Relaxed point defects in Cd2SnSiAs4 (I-4)

Each is one defect in a periodic cell, named by the atoms that it adds and removes. Nearby atoms may have rearranged, and its site needn't be the most stable one. Unless it was free, the lattice is the bulk crystal's, which may come from another functional.

Ta in place of one Si atom (As24Cd12Si5Sn6Ta, charge +1), loosely relaxed in r2SCAN+rVV10:
48
Lattice="3.0002 -9.0007 -5.7235 3.0002 9.0007 -5.7235 9.0007 -3.0002 5.7235" pbc="T T T"
Cd 5.952 -2.999 -8.565
Si 8.999 0.001 -8.584
Cd 5.966 3.013 -8.546
As 7.652 -1.426 -7.288
As 4.369 -4.632 -7.242
As 4.373 1.359 -7.216
Sn 5.998 -0.1 -5.788
Cd 3.011 -8.988 -5.718
Sn 5.922 -6.002 -5.672
Cd 9.023 -2.996 -5.699
As 4.595 4.477 -4.276
As 7.373 -4.4 -4.209
As 13.394 -4.353 -4.174
As 4.645 -1.652 -4.195
As 10.671 -1.628 -4.2
As 7.387 1.487 -4.249
As 4.591 -7.622 -4.142
Cd 9.009 -6.006 -2.875
Si 6.009 -3.033 -2.865
Cd 2.987 -0.05 -2.902
Cd 9.054 -0.056 -2.852
Ta 5.994 2.997 -2.884
Si 12.004 -3.006 -2.84
As 10.607 1.646 -1.559
As 10.648 -10.336 -1.503
As 7.395 -7.635 -1.535
As 4.616 -4.382 -1.514
As 10.608 -4.372 -1.53
As 1.353 -1.609 -1.549
As 7.376 -1.634 -1.538
As 4.529 1.603 -1.476
As 7.495 4.404 -1.51
Sn 3.014 -2.928 -0.062
Sn 9.007 -8.986 -0.005
Cd 6.026 -6.016 -0.005
Cd 11.984 -5.994 0.002
Sn 8.996 -2.996 -0.01
Cd 6.003 -0.034 0.017
Cd 11.944 -0.002 -0.018
Sn 9.068 3.002 0.037
As 10.369 -7.38 1.531
As 7.625 -4.607 1.523
As 4.365 -1.378 1.542
As 10.365 -1.385 1.535
As 7.639 1.391 1.504
Si 8.997 -5.998 2.836
Si 8.998 0.008 2.847
Cd 6.067 -2.923 2.853

Ta in place of one Si atom (As24Cd12Si5Sn6Ta, charge -1, atomic moments summing to 1.3 μB), loosely relaxed in r2SCAN+rVV10:
48
Lattice="3.0002 -9.0007 -5.7235 3.0002 9.0007 -5.7235 9.0007 -3.0002 5.7235" pbc="T T T"
Cd 6.02 -0.005 -11.411
Cd 5.988 -3.05 -8.582
Si 8.999 -0.034 -8.584
Cd 5.934 3.035 -8.483
As 7.667 -1.461 -7.285
As 4.391 -4.659 -7.211
As 4.358 1.336 -7.19
Sn 6.07 -0.069 -5.788
Sn 5.944 -6.083 -5.656
Cd 3.004 -2.995 -5.727
Cd 9.04 -3.015 -5.675
As 7.435 1.527 -4.29
As 4.562 4.447 -4.306
As 7.351 -4.4 -4.213
As 4.661 -1.623 -4.223
As 10.666 -1.615 -4.176
As 4.562 -7.622 -4.074
As 13.412 -4.384 -4.134
Cd 9.017 -5.999 -2.907
Si 6.004 -3.013 -2.878
Cd 3.016 -0.012 -2.902
Cd 9.015 -0.023 -2.898
Ta 5.999 2.999 -2.878
Si 12.015 -3.007 -2.846
As 7.417 -7.651 -1.565
As 1.346 -1.573 -1.595
As 10.579 1.663 -1.575
As 10.655 -10.355 -1.495
As 10.607 -4.37 -1.53
As 4.616 -4.336 -1.512
As 7.384 -1.625 -1.541
As 4.538 1.562 -1.46
As 7.485 4.424 -1.468
Cd 6.023 -6.028 -0.056
Sn 2.941 -2.944 -0.064
Sn 9.009 -8.994 0
Sn 8.994 -2.986 -0.013
Cd 5.995 -0.027 0.023
Cd 11.933 0.037 -0.047
Sn 9.059 3.035 0.038
As 10.36 -7.362 1.533
As 7.602 -4.596 1.499
As 4.353 -1.4 1.521
As 10.368 -1.371 1.52
As 7.662 1.38 1.511
Si 8.968 -5.976 2.829
Cd 6.032 -2.944 2.89
Si 9.012 0.006 2.865

Ta in place of one Si atom (As24Cd12Si5Sn6Ta, charge -3), loosely relaxed in r2SCAN+rVV10:
48
Lattice="3.0002 -9.0007 -5.7235 3.0002 9.0007 -5.7235 9.0007 -3.0002 5.7235" pbc="T T T"
Cd 6.012 0.037 -11.3
Si 8.961 -0.065 -8.617
Cd 5.913 -3.033 -8.418
Cd 5.941 3.195 -8.39
As 7.692 -1.465 -7.243
As 4.37 1.379 -7.187
As 4.373 -4.758 -7.134
Sn 5.666 5.822 -5.886
Sn 6.039 -6.35 -5.753
Sn 6.105 -0.026 -5.785
Cd 3.014 -3.025 -5.735
Cd 9.061 -3.013 -5.626
As 7.47 1.667 -4.397
As 7.316 -4.444 -4.342
As 4.694 -1.621 -4.281
As 13.394 -4.391 -4.07
As 10.644 -1.557 -4.127
As 4.478 4.312 -3.98
As 4.501 -7.572 -3.938
Cd 9.003 -5.931 -2.977
Si 6.1 -2.994 -2.97
Cd 3.047 -0.012 -2.94
Cd 9.021 0.163 -2.904
Si 12 -2.97 -2.815
Ta 6.116 3.008 -2.797
As 7.475 -7.704 -1.664
As 7.46 -1.571 -1.618
As 1.287 -1.425 -1.617
As 4.857 1.34 -1.634
As 10.626 -10.401 -1.483
As 10.61 -4.371 -1.519
As 4.704 -4.193 -1.532
As 10.677 1.718 -1.535
As 7.563 4.437 -1.377
Cd 6.05 -6.044 -0.275
Sn 9.011 -8.981 0.004
Sn 8.982 -2.961 -0.047
Cd 11.965 0.036 0.034
Cd 5.987 -0.233 0.106
Sn 9.09 2.979 0.094
As 7.515 -4.573 1.405
As 4.152 -1.518 1.42
As 10.333 -1.368 1.529
As 7.614 1.336 1.517
As 10.318 -7.291 1.551
Si 8.935 -5.828 2.807
Cd 5.952 -2.895 2.807
Si 8.978 0.001 2.9

Ta in place of one Si atom (As24Cd12Si5Sn6Ta, charge -2, atomic moments summing to 0.6 μB), loosely relaxed in r2SCAN+rVV10:
48
Lattice="3.0002 -9.0007 -5.7235 3.0002 9.0007 -5.7235 9.0007 -3.0002 5.7235" pbc="T T T"
Cd 6.025 0.004 -11.407
Si 8.997 -0.059 -8.606
Cd 5.945 -3.012 -8.528
Cd 5.935 3.083 -8.47
As 7.684 -1.466 -7.281
As 4.381 -4.682 -7.194
As 4.37 1.356 -7.19
Sn 6.106 -0.042 -5.783
Sn 5.795 5.927 -5.795
Sn 5.959 -6.139 -5.672
Cd 3.014 -2.989 -5.72
Cd 9.078 -3.013 -5.696
As 7.382 -4.405 -4.269
As 7.442 1.596 -4.289
As 4.691 -1.621 -4.241
As 10.644 -1.578 -4.167
As 13.405 -4.36 -4.12
As 4.494 4.335 -4.089
As 4.545 -7.62 -4.042
Cd 9.031 -5.988 -2.937
Si 6.049 -3.025 -2.92
Cd 3.055 -0.005 -2.911
Cd 9.011 0.047 -2.886
Si 12.007 -2.97 -2.846
Ta 6.038 2.986 -2.801
As 7.421 -7.656 -1.606
As 7.41 -1.621 -1.567
As 1.332 -1.522 -1.636
As 10.623 1.683 -1.559
As 10.638 -10.363 -1.491
As 10.617 -4.364 -1.537
As 4.634 -4.284 -1.542
As 7.544 4.422 -1.455
As 4.603 1.505 -1.436
Cd 6.002 -6.026 -0.142
Sn 8.997 -8.975 -0.008
Sn 8.993 -2.985 -0.022
Cd 11.957 0.04 -0.02
Cd 5.976 -0.125 0.064
Sn 9.08 3.014 0.066
As 7.559 -4.595 1.45
As 10.34 -7.331 1.529
As 4.268 -1.468 1.48
As 10.364 -1.375 1.519
As 7.655 1.345 1.508
Si 8.951 -5.915 2.811
Cd 6.015 -2.916 2.843
Si 9.007 -0.004 2.874

Ta in place of one Si atom (As24Cd12Si5Sn6Ta, atomic moments summing to 0.7 μB), loosely relaxed in r2SCAN+rVV10:
48
Lattice="3.0002 -9.0007 -5.7235 3.0002 9.0007 -5.7235 9.0007 -3.0002 5.7235" pbc="T T T"
Cd 5.962 -3.029 -8.581
Si 8.997 -0.017 -8.585
Cd 5.939 3.014 -8.503
As 7.655 -1.45 -7.301
As 4.372 -4.642 -7.233
As 4.366 1.334 -7.188
Sn 6.042 -0.102 -5.78
Cd 3.019 -8.992 -5.704
Sn 5.919 -6.043 -5.667
Cd 9.028 -3.007 -5.697
As 7.398 1.5 -4.259
As 4.603 4.471 -4.288
As 7.361 -4.403 -4.216
As 13.402 -4.364 -4.159
As 4.649 -1.652 -4.208
As 10.665 -1.627 -4.189
As 4.57 -7.619 -4.1
Cd 9.006 -6.01 -2.894
Si 6.008 -3.032 -2.872
Cd 3.019 -0.021 -2.913
Cd 9.046 -0.036 -2.866
Ta 5.993 2.992 -2.877
Si 12.009 -3.008 -2.839
As 1.357 -1.575 -1.582
As 10.613 1.654 -1.567
As 10.646 -10.343 -1.499
As 7.395 -7.639 -1.543
As 4.612 -4.361 -1.514
As 10.604 -4.376 -1.534
As 7.38 -1.632 -1.545
As 7.486 4.411 -1.487
As 4.535 1.588 -1.443
Sn 2.984 -2.921 -0.068
Sn 9.002 -8.988 -0.002
Cd 6.01 -6.021 -0.018
Cd 11.986 -6 -0.001
Sn 8.998 -2.99 -0.014
Cd 6.006 -0.029 0.017
Cd 11.956 0.023 -0.022
Sn 9.069 3.021 0.026
As 10.364 -7.376 1.536
As 7.615 -4.6 1.509
As 4.366 -1.378 1.531
As 10.368 -1.373 1.525
As 7.655 1.39 1.502
Si 8.991 -5.978 2.832
Cd 6.046 -2.931 2.864
Si 9 0.008 2.852

Ta in place of one Si atom (As24Cd12Si5Sn6Ta, charge +1), loosely relaxed in HSE06:
48
Lattice="3.0002 -9.0007 -5.7235 3.0002 9.0007 -5.7235 9.0007 -3.0002 5.7235" pbc="T T T"
Cd 5.958 -3.004 -8.563
Si 8.997 0.001 -8.583
Cd 5.964 3.013 -8.543
As 7.649 -1.422 -7.285
As 4.37 -4.639 -7.244
As 4.372 1.349 -7.22
Sn 6 -0.093 -5.788
Cd 3.013 -8.989 -5.716
Sn 5.928 -5.999 -5.678
Cd 9.019 -3.001 -5.699
As 4.621 4.469 -4.263
As 7.365 -4.403 -4.206
As 13.388 -4.363 -4.176
As 4.654 -1.646 -4.197
As 10.675 -1.626 -4.201
As 7.368 1.495 -4.237
As 4.601 -7.614 -4.143
Cd 9.008 -6.008 -2.871
Si 6.008 -3.031 -2.865
Cd 2.992 -0.041 -2.907
Ta 5.994 2.993 -2.88
Si 12.002 -3.011 -2.845
Cd 9.052 -0.05 -2.848
As 1.361 -1.61 -1.552
As 10.609 1.65 -1.551
As 10.643 -10.337 -1.503
As 7.389 -7.636 -1.533
As 4.615 -4.376 -1.514
As 10.607 -4.369 -1.527
As 7.377 -1.636 -1.54
As 4.536 1.621 -1.484
As 7.481 4.386 -1.522
Sn 3.015 -2.933 -0.063
Sn 9.002 -8.988 -0.01
Cd 6.022 -6.011 0.002
Cd 11.985 -5.997 0.004
Sn 8.995 -2.996 -0.015
Cd 6.009 -0.027 0.014
Cd 11.953 -0.004 -0.013
Sn 9.061 3.003 0.029
As 10.358 -7.384 1.53
As 7.635 -4.604 1.525
As 4.357 -1.377 1.536
As 10.357 -1.386 1.53
As 7.65 1.395 1.507
Si 8.998 -5.998 2.841
Cd 6.059 -2.927 2.852
Si 8.997 0.004 2.85

Ta in place of one Si atom (As24Cd12Si5Sn6Ta, atomic moments summing to 0.7 μB), relaxed in HSE06:
48
Lattice="3.0002 -9.0007 -5.7235 3.0002 9.0007 -5.7235 9.0007 -3.0002 5.7235" pbc="T T T"
Cd 5.976 -3.039 -8.579
Si 8.996 -0.017 -8.583
Cd 5.941 3.014 -8.504
As 7.651 -1.444 -7.294
As 4.376 -4.652 -7.235
As 4.364 1.328 -7.196
Sn 6.037 -0.093 -5.784
Cd 3.019 -8.994 -5.704
Sn 5.926 -6.039 -5.671
Cd 9.027 -3.01 -5.693
As 7.382 1.503 -4.261
As 4.626 4.467 -4.288
As 7.351 -4.405 -4.212
As 13.401 -4.376 -4.157
As 4.658 -1.643 -4.21
As 10.671 -1.621 -4.186
As 4.581 -7.614 -4.105
Cd 9.007 -6.01 -2.892
Si 6.005 -3.029 -2.871
Cd 3.024 -0.01 -2.912
Cd 9.04 -0.027 -2.864
Ta 5.993 2.991 -2.877
Si 12.009 -3.013 -2.844
As 1.365 -1.58 -1.585
As 10.61 1.66 -1.56
As 10.639 -10.345 -1.503
As 7.393 -7.641 -1.544
As 4.61 -4.354 -1.513
As 10.605 -4.372 -1.53
As 7.378 -1.633 -1.545
As 7.473 4.392 -1.487
As 4.54 1.607 -1.445
Sn 2.987 -2.924 -0.068
Sn 8.998 -8.991 -0.008
Cd 6.008 -6.019 -0.012
Cd 11.989 -6.004 0.001
Sn 8.996 -2.988 -0.019
Cd 6.007 -0.021 0.016
Cd 11.964 0.024 -0.018
Sn 9.062 3.022 0.023
As 10.353 -7.38 1.533
As 7.625 -4.597 1.511
As 4.357 -1.38 1.528
As 10.361 -1.375 1.52
As 7.666 1.393 1.504
Si 8.991 -5.981 2.836
Cd 6.033 -2.942 2.868
Si 9 0.003 2.854

Ta in place of one Si atom (As24Cd12Si5Sn6Ta, charge -1, atomic moments summing to 1.3 μB), relaxed in HSE06:
48
Lattice="3.0002 -9.0007 -5.7235 3.0002 9.0007 -5.7235 9.0007 -3.0002 5.7235" pbc="T T T"
Cd 6.02 -0.006 -11.412
Cd 6.002 -3.057 -8.588
Si 9 -0.036 -8.584
Cd 5.937 3.031 -8.489
As 7.659 -1.454 -7.282
As 4.396 -4.662 -7.214
As 4.362 1.331 -7.194
Sn 6.069 -0.061 -5.786
Sn 5.95 -6.08 -5.665
Cd 3.006 -2.997 -5.722
Cd 9.039 -3.017 -5.676
As 7.416 1.532 -4.288
As 4.586 4.442 -4.306
As 7.341 -4.404 -4.21
As 4.668 -1.614 -4.22
As 10.673 -1.61 -4.173
As 4.577 -7.618 -4.082
As 13.408 -4.391 -4.133
Cd 9.019 -5.999 -2.904
Si 5.999 -3.013 -2.876
Cd 3.016 0 -2.896
Cd 9.004 -0.017 -2.902
Ta 6 3 -2.871
Si 12.017 -3.009 -2.848
As 7.415 -7.653 -1.567
As 1.351 -1.579 -1.599
As 10.573 1.663 -1.572
As 10.651 -10.354 -1.5
As 10.609 -4.364 -1.527
As 4.61 -4.333 -1.511
As 7.379 -1.628 -1.541
As 4.539 1.577 -1.457
As 7.477 4.411 -1.464
Sn 2.941 -2.947 -0.064
Sn 9.006 -8.996 -0.009
Cd 6.017 -6.027 -0.048
Sn 8.993 -2.985 -0.018
Cd 5.992 -0.019 0.023
Cd 11.943 0.039 -0.043
Sn 9.055 3.037 0.031
As 10.349 -7.369 1.529
As 7.614 -4.595 1.5
As 4.347 -1.407 1.522
As 10.36 -1.371 1.515
As 7.675 1.385 1.511
Si 8.967 -5.982 2.835
Cd 6.025 -2.958 2.897
Si 9.012 0.006 2.866

Ta in place of one Si atom (As24Cd12Si5Sn6Ta, charge -3), loosely relaxed in HSE06:
48
Lattice="3.0002 -9.0007 -5.7235 3.0002 9.0007 -5.7235 9.0007 -3.0002 5.7235" pbc="T T T"
Cd 6.011 0.037 -11.313
Si 8.962 -0.068 -8.618
Cd 5.921 -3.047 -8.425
Cd 5.95 3.184 -8.398
As 7.686 -1.464 -7.246
As 4.373 1.374 -7.189
As 4.377 -4.763 -7.131
Sn 5.672 5.826 -5.875
Sn 6.053 -6.341 -5.756
Sn 6.107 -0.022 -5.791
Cd 3.02 -3.023 -5.726
Cd 9.063 -3.01 -5.627
As 7.441 1.669 -4.392
As 7.313 -4.438 -4.335
As 4.711 -1.612 -4.276
As 13.392 -4.394 -4.07
As 10.659 -1.548 -4.128
As 4.517 -7.575 -3.954
As 4.499 4.296 -3.974
Cd 9.003 -5.932 -2.973
Si 6.101 -2.994 -2.962
Cd 3.04 -0.01 -2.94
Cd 9.005 0.164 -2.907
Si 12.002 -2.971 -2.816
Ta 6.111 3.012 -2.78
As 7.466 -7.704 -1.662
As 4.852 1.353 -1.653
As 7.453 -1.57 -1.609
As 1.289 -1.441 -1.62
As 10.617 -10.396 -1.492
As 10.612 -4.368 -1.514
As 4.697 -4.187 -1.533
As 10.667 1.714 -1.534
As 7.556 4.42 -1.37
Cd 6.038 -6.041 -0.267
Sn 9.01 -8.977 -0.006
Sn 8.982 -2.962 -0.049
Cd 11.972 0.037 0.038
Cd 5.982 -0.208 0.097
Sn 9.092 2.981 0.091
As 7.526 -4.574 1.405
As 4.158 -1.514 1.422
As 10.32 -1.367 1.526
As 7.628 1.345 1.517
As 10.309 -7.298 1.551
Si 8.932 -5.837 2.812
Cd 5.943 -2.911 2.813
Si 8.979 0.004 2.902

Ta in place of one Si atom (As24Cd12Si5Sn6Ta, charge -2, atomic moments summing to 0.6 μB), relaxed in HSE06:
48
Lattice="3.0002 -9.0007 -5.7235 3.0002 9.0007 -5.7235 9.0007 -3.0002 5.7235" pbc="T T T"
Cd 6.023 0 -11.411
Si 9.001 -0.059 -8.604
Cd 5.962 -3.026 -8.538
Cd 5.937 3.074 -8.478
As 7.678 -1.458 -7.28
As 4.386 -4.687 -7.197
As 4.371 1.351 -7.193
Sn 6.107 -0.035 -5.784
Sn 5.8 5.934 -5.788
Sn 5.962 -6.128 -5.675
Cd 3.016 -2.992 -5.717
Cd 9.075 -3.017 -5.699
As 7.373 -4.407 -4.262
As 7.422 1.598 -4.283
As 4.701 -1.614 -4.239
As 10.653 -1.577 -4.168
As 4.56 -7.62 -4.054
As 13.402 -4.37 -4.117
As 4.522 4.328 -4.094
Cd 9.03 -5.991 -2.931
Si 6.04 -3.027 -2.915
Cd 3.054 0.001 -2.905
Cd 9.002 0.046 -2.892
Si 12.01 -2.973 -2.848
Ta 6.038 2.986 -2.792
As 7.416 -7.657 -1.599
As 7.401 -1.623 -1.566
As 1.335 -1.534 -1.638
As 10.615 1.68 -1.556
As 10.637 -10.359 -1.498
As 10.62 -4.36 -1.534
As 4.623 -4.283 -1.54
As 7.537 4.409 -1.454
As 4.588 1.529 -1.437
Cd 5.995 -6.022 -0.127
Sn 8.997 -8.979 -0.015
Sn 8.993 -2.983 -0.029
Cd 11.966 0.044 -0.014
Cd 5.972 -0.102 0.056
Sn 9.078 3.019 0.058
As 10.33 -7.339 1.526
As 7.575 -4.592 1.453
As 4.273 -1.465 1.483
As 10.357 -1.377 1.513
As 7.669 1.355 1.507
Si 8.949 -5.925 2.816
Cd 6.009 -2.929 2.852
Si 9.01 -0.003 2.871

P in place of one Si atom (As24Cd12PSi5Sn6, charge -1), loosely relaxed in r2SCAN+rVV10:
48
Lattice="3.0002 -9.0007 -5.7235 3.0002 9.0007 -5.7235 9.0007 -3.0002 5.7235" pbc="T T T"
Cd 5.974 2.978 -8.567
Cd 5.959 -2.97 -8.511
As 4.355 -4.634 -7.22
As 7.701 -1.433 -7.243
As 4.414 1.346 -7.195
Cd 9.243 -3.127 -5.853
Cd 3.012 -8.963 -5.705
Sn 6.004 -5.968 -5.715
Cd 3.042 -2.933 -5.693
Sn 6.141 0.001 -5.719
As 7.405 -4.318 -4.251
As 4.658 -7.603 -4.175
As 13.396 -4.359 -4.177
As 10.647 -1.606 -4.195
As 4.666 -1.546 -4.164
As 4.55 4.42 -4.215
As 7.31 1.749 -4.095
P 5.078 2.218 -3.655
Si 6.018 -9.023 -2.869
Cd 8.972 -5.982 -2.881
Si 6.01 -2.995 -2.893
Si 12.033 -2.976 -2.855
Cd 8.962 -0.014 -2.865
Si 11.989 2.983 -2.884
Cd 2.956 -0.015 -2.718
Cd 8.901 5.922 -2.655
As 7.282 4.104 -1.708
As 4.639 -4.382 -1.557
As 10.546 1.669 -1.592
As 10.621 -10.361 -1.54
As 7.37 -7.624 -1.499
As 10.633 -4.359 -1.539
As 1.345 -1.69 -1.469
As 7.393 -1.655 -1.519
As 4.625 1.614 -1.439
Cd 11.936 0.075 -0.097
Sn 8.979 3.138 -0.074
Sn 9.027 -8.985 -0.001
Cd 6.023 -5.944 0.044
Sn 3.051 -3.027 0.005
Sn 9.039 -2.991 0.016
Cd 6.092 -0.018 0.057
As 10.399 -7.363 1.523
As 4.422 -1.396 1.549
As 10.401 -1.357 1.546
As 7.688 1.457 1.515
As 7.649 -4.552 1.579
Si 8.993 0.015 2.837

P in place of one Si atom (As24Cd12PSi5Sn6, charge -3), loosely relaxed in r2SCAN+rVV10:
48
Lattice="3.0002 -9.0007 -5.7235 3.0002 9.0007 -5.7235 9.0007 -3.0002 5.7235" pbc="T T T"
Cd 6.221 -3.161 -8.866
Cd 6.001 3.065 -8.441
As 7.699 -1.462 -7.358
As 4.489 -4.624 -7.319
As 4.428 1.346 -7.133
Cd 9.196 -3.107 -5.873
Cd 3.028 -3.084 -5.775
Sn 6.154 -0.118 -5.75
Sn 6.062 -5.986 -5.708
Cd 8.719 3.178 -5.67
Cd 3.168 3.282 -5.699
Sn 5.595 6.279 -5.565
As 4.679 -1.713 -4.267
As 13.466 -4.394 -4.158
As 7.422 -4.324 -4.192
As 10.713 -1.667 -4.214
As 4.629 -7.533 -4.13
As 7.354 1.52 -4.075
As 5.017 4.119 -4.045
P 5.138 1.808 -3.428
Cd 2.97 -0.007 -3.114
Si 6.047 -8.957 -2.849
Cd 8.957 -6.002 -2.826
Si 5.962 -3.049 -2.838
Si 12.108 -3.006 -2.836
Cd 9.103 -0.062 -2.843
Cd 8.809 5.948 -2.683
As 1.275 -1.411 -1.735
As 7.222 4.08 -1.72
As 10.561 -10.304 -1.551
As 7.401 -1.647 -1.551
As 10.654 -4.362 -1.521
As 10.629 1.703 -1.542
As 7.259 -7.514 -1.397
As 4.41 -4.108 -1.412
As 4.495 1.273 -1.303
Sn 8.984 3.174 -0.078
Cd 11.983 -11.89 0.006
Sn 8.98 -8.918 0.004
Sn 9.01 -2.98 -0.008
Cd 6.201 -0.062 0.166
As 10.377 -1.236 1.396
As 7.534 -4.532 1.5
As 10.353 -7.339 1.562
As 4.405 -1.32 1.557
As 7.727 1.5 1.569
Si 8.93 -5.899 2.804
Si 9.025 0.026 2.852

P in place of one Si atom (As24Cd12PSi5Sn6, charge -2, atomic moments summing to 0.5 μB), loosely relaxed in r2SCAN+rVV10:
48
Lattice="3.0002 -9.0007 -5.7235 3.0002 9.0007 -5.7235 9.0007 -3.0002 5.7235" pbc="T T T"
Cd 6.042 -3.089 -8.694
Cd 5.961 3.004 -8.518
As 7.678 -1.45 -7.325
As 4.409 -4.636 -7.248
As 4.4 1.359 -7.149
Cd 9.21 -3.102 -5.886
Cd 2.997 -8.931 -5.705
Sn 6.037 -5.986 -5.713
Cd 3.038 -2.995 -5.716
Sn 6.145 -0.053 -5.745
Cd 8.874 3.107 -5.665
Cd 3.082 3.235 -5.712
As 4.641 -7.57 -4.156
As 13.416 -4.367 -4.168
As 7.433 -4.326 -4.236
As 4.682 -1.62 -4.207
As 10.664 -1.633 -4.208
As 7.31 1.633 -4.081
As 4.841 4.336 -4.093
P 5.077 1.987 -3.529
Si 6.025 -8.995 -2.87
Si 6.01 -3.027 -2.883
Cd 2.948 -0.022 -2.89
Cd 9.023 -0.027 -2.856
Cd 8.964 -5.999 -2.848
Si 12.058 -2.981 -2.842
Cd 8.852 5.936 -2.665
As 7.24 4.098 -1.728
As 1.286 -1.564 -1.601
As 10.582 1.681 -1.556
As 10.59 -10.339 -1.544
As 7.307 -7.576 -1.451
As 10.644 -4.364 -1.528
As 4.549 -4.276 -1.522
As 7.408 -1.659 -1.536
As 4.575 1.416 -1.357
Sn 8.968 3.168 -0.085
Sn 8.998 -8.957 -0.004
Sn 9.037 -2.984 0.008
Sn 2.911 -2.873 0.016
Cd 6.177 -0.045 0.12
As 10.366 -7.352 1.536
As 7.588 -4.535 1.539
As 10.403 -1.29 1.479
As 7.717 1.485 1.549
As 4.435 -1.344 1.556
Si 8.941 -5.971 2.815
Si 9.008 0.016 2.849

P in place of one Si atom (As48Cd24PSi11Sn12, charge +1), relaxed in r2SCAN+rVV10:
96
Lattice="-9.0007 -9.0007 -5.7235 9.0007 -9.0007 -5.7235 6.0004 -6.0004 11.447" pbc="T T T"
As 1.639 -16.619 -9.931
Cd 0.006 -15.003 -8.603
As 1.625 -13.371 -7.265
As 1.631 -19.353 -7.234
As -4.363 -13.361 -7.224
Cd 3.007 -14.968 -5.719
Sn 0.036 -11.995 -5.725
Sn 6.017 -11.995 -5.733
Cd -8.997 -9.002 -5.721
Cd -2.998 -8.996 -5.715
As 4.63 -19.616 -4.211
As 1.352 -16.363 -4.182
As -1.36 -13.641 -4.189
As 4.644 -13.611 -4.2
As -4.63 -10.377 -4.194
As 1.367 -10.367 -4.192
As 7.368 -10.379 -4.196
As -1.373 -7.606 -4.195
As 4.626 -7.615 -4.197
P 0 -14.997 -2.862
Si 6.013 -14.99 -2.864
Cd 3.007 -11.99 -2.89
Cd 9.003 -11.989 -2.85
Si -6 -8.991 -2.862
Si -0.001 -8.981 -2.863
Si 5.991 -9.006 -2.868
Cd -3.011 -6 -2.85
Cd 3.005 -5.982 -2.859
Cd 3.019 -18.019 -2.831
Cd -3.011 -11.985 -2.831
As 4.628 -22.369 -1.53
As -1.357 -16.357 -1.538
As 4.636 -16.368 -1.536
As 1.361 -13.648 -1.528
As 7.392 -13.633 -1.522
As -1.381 -10.35 -1.532
As 4.619 -10.374 -1.52
As -4.631 -7.637 -1.502
As 1.384 -7.62 -1.529
As 7.384 -7.636 -1.542
As -1.375 -4.367 -1.538
Cd 0.035 -18.009 0.005
Cd 6.012 -18.004 0.006
Sn -3.004 -14.966 0.005
Sn 3.013 -15.042 0.006
Sn 9.005 -15.004 -0.002
Cd -0.04 -11.991 0.007
Cd 6.001 -12.01 0
Cd 11.995 -12.003 0.005
Sn -2.993 -8.987 0.011
Sn 2.993 -9 -0.012
Sn 8.973 -9.011 -0.004
Cd 0 -5.992 0.002
Cd 5.995 -6.043 -0.002
Sn 3.001 -3 0.014
As 4.371 -19.385 1.518
As 1.629 -16.622 1.547
As 7.634 -16.613 1.526
As -1.631 -13.379 1.545
As 4.351 -13.383 1.515
As 10.369 -13.388 1.524
As 1.636 -10.634 1.504
As 7.629 -10.624 1.531
As -1.625 -7.376 1.531
As 4.352 -7.385 1.529
As 1.625 -4.609 1.532
Cd 5.982 -9.013 2.838
Si 3.011 -18.012 2.864
Si 9.007 -17.991 2.857
Cd 0.001 -14.999 2.883
Cd 5.988 -15.008 2.863
Cd 12.014 -15.001 2.851
Si -3.005 -11.987 2.865
Si 2.999 -11.999 2.864
Si 9.003 -12.008 2.857
Cd 0.005 -9.009 2.854
Si 2.987 -5.999 2.858
As 4.377 -16.651 4.221
As 10.396 -16.633 4.192
As 1.625 -13.365 4.202
As 7.614 -13.37 4.186
As -1.612 -10.634 4.198
As 4.382 -10.632 4.204
As 10.386 -10.646 4.195
As 1.617 -7.372 4.192
As 4.374 -4.635 4.19
Cd 9.007 -14.998 5.712
Sn 0.007 -11.996 5.725
Sn 6.004 -12.005 5.72
Sn 12.009 -12.012 5.725
Cd 2.996 -8.997 5.725
As 7.366 -10.367 7.232
As 4.651 -7.624 7.228
As 1.367 -10.379 7.252
Si 6.011 -8.993 8.586
As 7.392 -7.637 9.93
